Relaxed crystal structures

In3AsSe3 (R3m), relaxed in r2SCAN:
{"group": "R3m", "cell": {"a": 8.362, "c": 10.115}, "sites": [["In", "9b", 0.1572, 0.8428, 0.3333], ["As", "3a", 0, 0, 0.2083], ["Se", "9b", 0.8432, 0.1568, 0.9266]]}

As2Se3 (R-3m), relaxed in r2SCAN:
{"group": "R-3m", "cell": {"a": 3.786, "c": 29.04}, "sites": [["As", "6c", 0, 0, 0.3939], ["Se", "3a", 0, 0, 0], ["Se", "6c", 0, 0, 0.2228]]}

SbAsSe3 (R3m), relaxed in r2SCAN:
{"group": "R3m", "cell": {"a": 3.916, "c": 29.448}, "sites": [["As", "3a", 0, 0, 0.3938], ["Sb", "3a", 0, 0, 0.6031], ["Se", "3a", 0, 0, 0.0019], ["Se", "3a", 0, 0, 0.7742], ["Se", "3a", 0, 0, 0.2151]]}

In3AsSe3 (Amm2), relaxed in r2SCAN:
{"group": "Amm2", "cell": {"a": 4.174, "b": 8.395, "c": 11.988}, "sites": [["In", "4e", 0.5, 0.2315, 0.25], ["In", "2a", 0, 0, 0.5024], ["As", "2b", 0.5, 0, 0.6335], ["Se", "2b", 0.5, 0, 0.1159], ["Se", "4d", 0, 0.2657, 0.3866]]}

In4As2Se3 (P1), relaxed in r2SCAN:
{"group": "P1", "cell": {"a": 7.288, "b": 7.306, "c": 5.936, "alpha": 113.68, "beta": 114.66, "gamma": 80.19}, "sites": [["In", "1a", 0.598, 0.808, 0.206], ["In", "1a", 0.4107, 0.1815, 0.7694], ["In", "1a", 0.8161, 0.3992, 0.5865], ["In", "1a", 0.2223, 0.6139, 0.3779], ["As", "1a", 0.5161, 0.5012, 0.7459], ["As", "1a", 0.2644, 0.9196, 0.2853], ["Se", "1a", 0.7361, 0.0891, 0.1348], ["Se", "1a", 0.9256, 0.712, 0.5614], ["Se", "1a", 0.1109, 0.2807, 0.9446]]}

In3AsSe3 (Amm2), relaxed in r2SCANh:
{"group": "Amm2", "cell": {"a": 4.165, "b": 8.378, "c": 11.953}, "sites": [["In", "4e", 0.5, 0.2316, 0.25], ["In", "2a", 0, 0, 0.5026], ["As", "2b", 0.5, 0, 0.6335], ["Se", "2b", 0.5, 0, 0.1162], ["Se", "4d", 0, 0.265, 0.3864]]}

In3AsSe3 (Pmm2), relaxed in r2SCANh:
{"group": "Pmm2", "cell": {"a": 4.186, "b": 8.376, "c": 5.966}, "sites": [["In", "2h", 0.5, 0.2369, 0.5], ["In", "1b", 0, 0.5, -0.0018], ["As", "1d", 0.5, 0.5, 0.2588], ["Se", "1c", 0.5, 0, 0.2398], ["Se", "2g", 0, 0.232, 0.7741]]}

In4As2Se3 (Imm2), relaxed in r2SCANh:
{"group": "Imm2", "cell": {"a": 4.218, "b": 21.067, "c": 6.033}, "sites": [["In", "4d", 0.5, 0.0945, 0.5], ["In", "4d", 0, 0.1993, 0.9942], ["As", "4d", 0.5, 0.1975, 0.2508], ["Se", "2b", 0.5, 0, 0.244], ["Se", "4d", 0, 0.0931, 0.7688]]}

In4As2Se3 (Imm2), relaxed in r2SCAN:
{"group": "Imm2", "cell": {"a": 4.225, "b": 21.069, "c": 6.033}, "sites": [["In", "4d", 0.5, 0.0941, 0.5], ["In", "4d", 0, 0.1986, 0.9941], ["As", "4d", 0.5, 0.1976, 0.2517], ["Se", "2b", 0.5, 0, 0.2397], ["Se", "4d", 0, 0.0916, 0.7706]]}
